Relaxed crystal structures

ZnAlPSe (R3m), relaxed in r2SCAN:
{"group": "R3m", "cell": {"a": 3.924, "c": 19.337}, "sites": [["Zn", "3a", 0, 0, 0], ["Al", "3a", 0, 0, 0.4908], ["P", "3a", 0, 0, 0.1207], ["Se", "3a", 0, 0, 0.617]]}

ZnAlPSe (Pmm2), relaxed in r2SCAN:
{"group": "Pmm2", "cell": {"a": 3.907, "b": 3.951, "c": 5.583}, "sites": [["Zn", "1a", 0, 0, 0], ["P", "1b", 0, 0.5, 0.2189], ["Al", "1d", 0.5, 0.5, 0.449], ["Se", "1c", 0.5, 0, 0.7136]]}
